Relaxed structures: amorphous Zn69Ga25In6 oxide

A learned potential made each cell by melting and quenching, and DFT then relaxed it at 0 K.

A cell of the glass, with its volume free (Ga11In3O53Zn32), relaxed in r2SCAN+rVV10:
99
Lattice="10.7411 0 0 0 10.7411 0 0 0 10.7411" pbc="T T T"
Zn 7.293 1.918 0.168
Zn 6.096 7.855 0.202
O 9.897 10.513 0.175
Zn 8.813 4.375 0.298
Zn 9.119 8.794 0.744
O 0.999 5.409 0.824
O 4.005 5.234 0.914
Ga 10.319 1.425 0.984
O 1.403 1.638 1.029
Zn 5.859 4.701 1.192
O 4.654 8.592 1.47
Zn 2.717 8.801 1.645
O 4.002 1.026 1.787
O 6.358 6.541 1.813
O 6.711 1.219 1.875
Zn 2.421 4.785 1.903
O 9.176 5.003 2.051
In 10.689 6.664 2.077
Zn 4.507 6.768 2.333
O 8.951 7.866 2.385
Ga 2.41 1.692 2.535
O 1.16 8.312 2.504
O 9.772 1.924 2.7
Ga 5.284 2.118 2.665
In 5.313 10.038 2.819
O 5.627 3.836 2.936
Zn 7.81 6.15 2.938
O 2.613 3.353 3.184
Zn 8.074 1.205 3.262
O 3.204 6.044 3.457
Zn 9.79 4.004 3.636
Zn 8.767 9.225 3.757
O 1.889 0.584 3.931
O 7.089 10.269 3.914
Zn 4.028 4.344 4.123
O 0.055 5.853 4.079
Zn 0.986 9.317 4.116
O 3.794 9.464 4.118
Zn 0.122 1.311 4.275
O 4.95 1.19 4.352
O 8.233 5.089 4.631
O 10.111 10.326 4.57
Zn 1.809 6.335 4.8
O 7.647 2.035 5.033
Ga 3.359 0.456 5.118
O 8.581 7.895 5.132
O 10.551 2.989 5.219
Ga 9.477 6.308 5.342
O 1.54 8.124 5.549
Ga 6.404 0.663 5.555
Zn 6.929 3.958 5.551
O 5.082 4.286 5.69
Zn 3.498 8.453 5.805
O 2.395 4.965 6.037
Zn 9.233 1.968 6.159
O 2.471 1.821 6.527
Zn 1.292 3.488 6.523
Ga 7.994 8.695 6.661
O 6.689 9.96 6.705
O 3.572 10.228 6.672
Ga 4.01 5.295 6.81
O 4.47 7.084 6.758
O 10.2 6.39 7.024
O 5.721 1.605 7.055
Zn 0.324 8.246 7.082
O 7.604 3.991 7.518
Zn 4.109 2.519 7.591
O 7.351 7.226 7.606
Ga 2.309 0.351 7.84
Zn 9.335 4.774 7.827
O 9.101 1.348 7.882
O 9.374 9.091 7.87
Zn 7.29 2.129 8.098
Ga 5.642 7.567 8.12
O 1.534 9.292 8.194
O 0.367 3.953 8.251
O 4.402 4.291 8.359
Zn 5.38 10.716 8.392
Zn 6.404 4.714 8.893
O 3.728 1.054 8.967
Zn 10.487 2.259 8.959
O 2.474 6.599 8.995
O 0.996 0.814 9.149
Zn 8.729 7.453 9.106
O 4.89 8.945 9.063
Zn 8.477 10.409 9.086
Zn 3.038 8.443 9.205
O 6.917 0.761 9.459
O 9.261 5.627 9.623
In 0.631 5.925 9.566
O 5.649 6.383 9.587
Zn 3.81 5.526 9.827
Ga 0.611 9.713 9.856
O 10.601 7.967 10.238
O 7.673 8.708 10.232
Zn 2.799 0.84 10.604
O 9.337 2.512 10.614
O 6.895 3.821 10.595
O 2.314 9.641 10.723

A cell of the glass, with its volume free (Ga12In2O53Zn32), relaxed in r2SCAN+rVV10:
99
Lattice="10.7085 0 0 0 10.7085 0 0 0 10.7085" pbc="T T T"
Zn 6.737 6.188 0.043
O 8.975 1.123 0.094
O 5.488 2.305 0.074
Zn 4.344 10.468 0.394
O 1.25 3.151 0.542
O 9.063 4.365 0.504
O 5.351 4.977 0.536
O 2.422 6.046 0.537
O 10.469 7.004 0.835
Zn 1.698 9.585 0.922
Zn 9.155 8.384 1.072
O 7.272 7.851 1.255
O 2.81 0.556 1.428
Ga 5.592 3.424 1.545
O 7.186 0.166 1.849
Zn 3.57 5.235 1.844
O 10.009 9.876 2.021
Ga 9.03 0.755 2.124
O 4.837 9.378 2.088
O 9.952 2.382 2.242
Ga 1.018 6.596 2.156
Zn 8.69 4.039 2.326
O 1.858 8.341 2.336
Ga 0.889 3.169 2.377
Ga 6.626 9.14 2.441
O 4.029 3.472 2.522
O 6.993 3.092 2.616
Zn 3.339 1.659 2.895
O 1.455 4.882 2.899
O 4.159 6.671 3.035
Ga 3.586 8.441 3.072
Zn 6.452 1.292 3.339
Zn 0.201 8.99 3.557
O 0.002 7.108 3.683
O 1.661 2.32 3.881
O 8.334 1.223 3.991
O 9.192 4.483 4.119
O 7.31 8.98 4.117
O 4.73 1.182 4.232
Zn 4.548 5.905 4.653
O 3.188 9.098 4.724
Zn 1.988 4.126 4.752
Ga 8.595 2.916 4.864
Zn 10.27 5.852 5.029
O 10.432 10.156 5.033
Zn 8.428 10.335 5.068
Zn 0.642 1.235 5.282
Zn 5.04 2.803 5.289
Zn 3.637 0.091 5.533
O 3.831 4.338 5.456
O 6.919 3.14 5.647
Zn 6.42 8.431 5.695
O 9.917 2.332 6.036
O 5.043 7.115 6.023
O 0.986 4.938 6.198
O 2.155 1.08 6.516
Zn 3.403 8.127 6.468
Zn 10.651 9.032 6.581
O 7.151 10.151 6.598
O 10.054 7.107 6.76
O 4.751 2.115 7.135
O 7.346 7.524 7.242
O 4.218 9.846 7.242
O 8.667 4.525 7.339
Zn 3.736 4.906 7.305
O 1.617 8.527 7.31
Ga 7.069 3.556 7.45
Zn 10.62 3.855 7.461
Zn 1.202 6.526 7.588
Zn 9.241 1.523 7.676
Ga 8.654 6.312 7.697
In 5.784 0.457 7.842
Ga 3.015 2.091 7.808
Zn 5.631 6.715 7.9
O 9.751 10.339 7.866
Zn 8.18 9.123 7.958
O 5.729 4.687 8.08
O 3.192 6.568 8.078
O 7.404 1.93 8.344
In 2.457 9.898 8.583
O 3.057 3.726 8.744
O 10.644 2.404 8.755
O 0.345 5.38 9.018
O 3.184 1.006 9.274
O 8.291 6.399 9.535
Zn 4.926 3.748 9.619
O 5.491 7.338 9.694
O 5.904 10.474 9.843
Ga 9.817 10.516 9.76
O 8.615 9.118 9.921
Zn 1.849 4.614 10.038
Zn 3.552 7.149 10.04
O 0.873 10.475 10.12
Zn 6.655 8.769 10.246
Ga 9.817 5.791 10.344
O 3.143 9.005 10.336
Zn 7.054 1.234 10.529
Zn 9.978 2.826 10.502
Zn 1.913 1.491 10.629

A cell of the glass, with its volume free (Ga11In3O52Zn31), relaxed in r2SCAN+rVV10:
97
Lattice="10.7274 0 0 0 10.7274 0 0 0 10.7274" pbc="T T T"
O 5.329 8.25 0.151
Zn 1.46 6.241 0.4
O 8.633 7.334 0.512
Zn 4.829 4.161 0.642
O 9.804 9.77 0.596
O 6.09 2.691 0.879
O 2.425 9.96 0.947
Zn 7.198 1.067 1.143
O 6.244 5.457 1.082
O 3.088 7.029 1.214
Zn 0.827 8.989 1.151
Zn 9.357 5.603 1.273
Ga 3.836 8.8 1.259
O 7.075 9.938 1.342
O 8.576 2.411 1.729
Ga 8.649 8.857 1.729
Zn 1.622 3.812 1.794
O 0.476 5.433 1.926
O 0.843 2.085 1.995
O 3.505 4.219 2.171
Zn 2.159 0.677 2.287
Zn 7.135 3.621 2.405
Zn 6.787 6.326 2.716
O 10.513 8.342 2.74
O 3.879 1.316 2.866
Ga 9.948 1.984 2.881
O 8.34 5.152 2.869
Zn 3.622 6.21 2.934
O 4.375 9.102 2.966
Zn 6.241 9.316 3.114
O 7.729 8.06 3.151
O 9.278 0.294 3.433
Ga 4.21 3.001 3.439
Zn 0.687 6.624 3.45
O 5.968 3.322 3.868
O 5.304 6.402 3.853
Ga 10.573 9.784 3.959
O 1.538 10.39 3.971
Zn 4.229 10.663 4.138
O 10.08 2.992 4.408
O 2.321 6.311 4.375
Zn 9.2 4.696 4.514
Zn 8.689 7.669 4.77
O 6.2 10.341 4.835
Zn 8.005 0.133 4.966
O 10.13 6.371 4.962
O 3.277 3.244 5.054
O 9.557 9.299 5.474
Zn 3.068 5.062 5.636
Ga 5.538 6.859 5.584
Zn 6.337 3.809 5.666
Zn 1.871 10.301 5.896
O 3.653 0.335 6.014
O 7.276 7.372 6.041
Zn 9.568 2.503 6.172
O 8.211 4.18 6.164
O 4.585 8.238 6.246
O 5.043 5.26 6.438
Ga 3.792 2.136 6.456
O 0.553 0.927 6.614
In 0.466 6.847 6.649
O 8.447 0.989 6.7
Zn 5.285 9.971 6.654
O 5.54 2.453 6.831
O 1.484 8.637 6.851
Zn 9.865 10.326 7.115
O 2.181 5.802 7.278
Zn 3.193 7.596 7.285
Ga 7.764 7.573 7.765
O 2.702 2.715 7.86
O 10.486 3.558 7.913
Ga 1.015 2.026 7.956
O 9.542 6.808 7.986
In 6.924 1.505 8.107
In 8.662 4.817 8.137
Zn 5.628 4.759 8.25
O 5.756 10.562 8.399
O 7.092 3.542 8.733
Zn 2.654 4.508 8.69
O 6.94 6.235 8.734
O 10.509 9.779 8.812
O 7.967 8.884 9.004
Zn 1.524 8.968 8.972
O 3.207 8.198 9.09
O 4.287 5.005 9.642
O 0.485 1.764 9.733
Ga 9.603 8.356 9.835
O 7.995 1.206 9.931
Ga 0.027 3.545 9.893
Zn 6.365 9.657 9.978
Zn 9.77 0.515 10.057
Zn 4.082 6.871 10.102
O 1.562 4.432 10.342
O 9.238 4.473 10.326
O 0.578 7.702 10.305
Zn 7.71 3.179 10.565
Zn 6.809 6.807 10.612

A cell of the glass, with its volume free (Ga11In3O52Zn31), relaxed in r2SCAN+rVV10:
97
Lattice="10.7136 0 0 0 10.7136 0 0 0 10.7136" pbc="T T T"
Ga 6.893 1.029 0.056
Zn 4.27 3.406 0.078
Zn 1.319 3.157 0.169
O 8.67 1.756 0.286
Zn 3.321 7.272 0.349
O 0.871 1.199 0.398
O 6.002 2.559 0.514
O 2.192 8.904 0.472
Zn 7.496 8.956 0.803
Ga 6.578 5.694 0.927
O 0.364 6.557 0.853
O 9.49 9.528 0.947
Zn 0.393 8.464 1.005
O 10.226 3.698 1.203
O 2.785 3.798 1.204
O 6.5 10.534 1.377
O 3.252 0.491 1.701
O 6.677 7.405 1.706
Ga 9.338 2.232 1.976
Ga 10.403 5.364 2.046
O 3.522 6.939 2.2
Ga 6.284 2.975 2.268
Zn 2.743 9.334 2.309
Zn 1.483 1.193 2.372
O 6.122 4.784 2.45
Zn 5.057 0.273 2.747
Zn 9.741 9.932 2.881
O 7.909 2.632 3.04
Zn 3.286 3.288 2.981
O 8.853 5.683 2.956
Zn 5.188 7.748 2.973
O 10.205 1.086 3.137
O 0.888 9.187 3.093
Zn 7.879 7.263 3.349
O 5.008 2.24 3.355
O 0.988 5.227 3.38
O 4.257 9.311 3.457
Ga 2.573 6.205 3.574
O 1.857 2.348 3.815
O 8.494 9.009 3.985
Zn 8.271 4.273 4.158
O 3.704 4.857 4.258
Zn 5.58 5.302 4.286
O 6.277 7.068 4.541
O 5.754 0.132 4.929
Ga 1.406 8.867 4.863
Zn 9.915 1.723 5.041
O 2.139 7.22 5.018
Ga 0.251 4.994 5.073
O 9.745 3.634 5.223
O 6.714 4.105 5.324
Zn 7.484 10.164 5.281
Zn 2.292 1.494 5.431
In 5.873 2.124 5.397
Zn 4.255 9.655 5.428
O 9.954 6.391 5.648
Zn 9.116 8.065 5.641
O 2.365 10.272 5.602
O 8.261 1.115 6.006
Zn 3.27 4.195 6.007
O 3.876 2.349 6.196
O 0.096 8.926 6.236
O 0.575 1.66 6.528
O 1.38 4.505 6.485
Zn 6.146 7.576 6.474
O 7.677 8.772 6.711
O 4.454 8.323 6.754
Zn 0.346 7.052 7.103
Zn 7.285 4.24 7.223
In 0.685 10.53 7.431
O 6.327 2.524 7.497
Zn 10.706 3.308 7.453
Ga 8.003 1.522 7.829
O 4.001 4.644 7.888
O 6.669 6.011 7.899
Zn 4.463 2.45 8.075
Zn 3.141 8.337 8.143
O 8.836 3.216 8.21
Zn 2.158 5.026 8.296
O 9.595 0.105 8.525
O 9.669 6.579 8.46
O 1.693 6.909 8.452
Zn 8.014 9.519 8.465
O 2.275 10.038 8.593
Ga 5.006 5.894 8.843
O 7.025 0.448 9.041
Ga 8.025 6.597 9.152
O 0.678 4.114 9.287
O 4.257 7.432 9.47
O 3.498 2.036 9.606
Zn 0.285 6.125 9.737
O 7.501 8.222 9.748
Zn 9.071 3.673 10.133
In 2.69 0.246 10.395
Zn 9.971 0.313 10.42
O 5.227 5.131 10.498
O 8.065 5.332 10.553

A cell of the glass, with its volume free (Ga12In2O52Zn31), relaxed in r2SCAN+rVV10:
97
Lattice="10.6462 0 0 0 10.6462 0 0 0 10.6462" pbc="T T T"
O 9.346 4.215 0.01
O 2.667 9.105 0.025
O 6.884 5.939 0.179
Zn 8.766 0.544 0.253
O 0.864 6.958 0.313
Zn 2.82 4.628 0.58
O 3.769 6.385 0.771
O 10.046 9.844 0.88
In 7.562 3.896 1.205
O 6.037 9.362 1.269
O 7.685 1.64 1.583
Zn 5.482 6.272 1.637
In 5.738 0.707 1.748
O 0.081 2.336 1.661
Zn 10.508 4.424 1.687
Zn 1.974 6.995 1.999
O 1.657 4.969 2.136
Ga 9.892 9.016 2.505
O 6.165 4.675 2.576
O 4.815 2.166 2.723
O 8.911 4.72 2.696
O 8.453 7.956 2.838
Ga 6.809 8.739 2.795
O 2.123 0.367 3.065
Ga 0.543 1.265 3.064
O 0.618 8.058 3.243
O 6.004 7.187 3.333
O 3.239 7.783 3.283
Zn 8.155 1.014 3.394
Zn 7.672 6.012 3.498
O 9.878 10.631 3.612
O 6.67 10.353 3.732
Zn 3.376 1.593 3.808
Zn 2.2 9.239 3.841
Zn 5.187 3.7 3.909
Zn 1.714 4.399 3.926
O 0.531 2.609 4.329
Zn 9.544 3.816 4.301
Zn 4.495 7.216 4.546
O 8.286 2.436 4.615
O 3.207 3.417 4.639
Zn 0.085 7.12 4.856
O 0.134 5.177 4.958
O 4.172 0.686 5.447
O 7.886 5.96 5.47
Zn 10.377 10.108 5.512
Zn 5.82 10.226 5.501
O 5.915 3.638 5.704
O 1.666 9.65 5.73
O 9.468 8.377 5.805
Zn 1.677 2.854 5.871
O 4.148 6.268 6.111
Zn 7.615 7.792 6.081
O 5.777 8.4 6.167
Ga 8.243 1.906 6.333
Zn 5.154 2.127 6.499
Ga 2.817 0.225 6.602
Ga 7.038 4.764 6.561
O 6.752 0.851 6.734
O 0.894 7.028 6.746
O 9.416 0.533 6.851
Zn 10.411 5.063 6.935
Zn 2.518 5.757 6.918
O 1.579 1.454 7.141
O 8.463 3.584 7.227
O 1.518 4.191 7.277
Ga 4.978 7.245 7.519
Zn 2.004 8.456 7.55
Ga 9.949 7.86 7.63
Zn 7.928 10.249 7.89
O 6.294 5.799 7.957
O 4.15 2.097 8.09
O 8.111 8.283 8.094
O 3.326 9.874 8.056
Zn 0.228 0.56 8.273
O 9.587 6.121 8.42
O 3.161 6.977 8.401
O 0.328 9.191 8.525
Zn 2.452 2.985 8.589
Zn 8.598 3.167 9.144
Zn 7.727 6.716 9.253
O 5.294 8.004 9.278
O 9.799 1.657 9.534
O 7.41 0.149 9.615
Ga 5.137 2.302 9.628
Zn 5.631 4.99 9.661
O 1.818 1.227 9.798
Ga 3.154 10.633 9.767
O 6.755 3.18 9.86
Zn 0.068 5.554 9.946
O 1.347 3.951 10.047
Zn 6.205 9.455 9.986
O 4.164 3.846 10.113
Ga 3.608 7.629 10.085
O 4.725 0.712 10.484
Zn 0.651 8.797 10.46
Ga 0.547 2.342 10.558
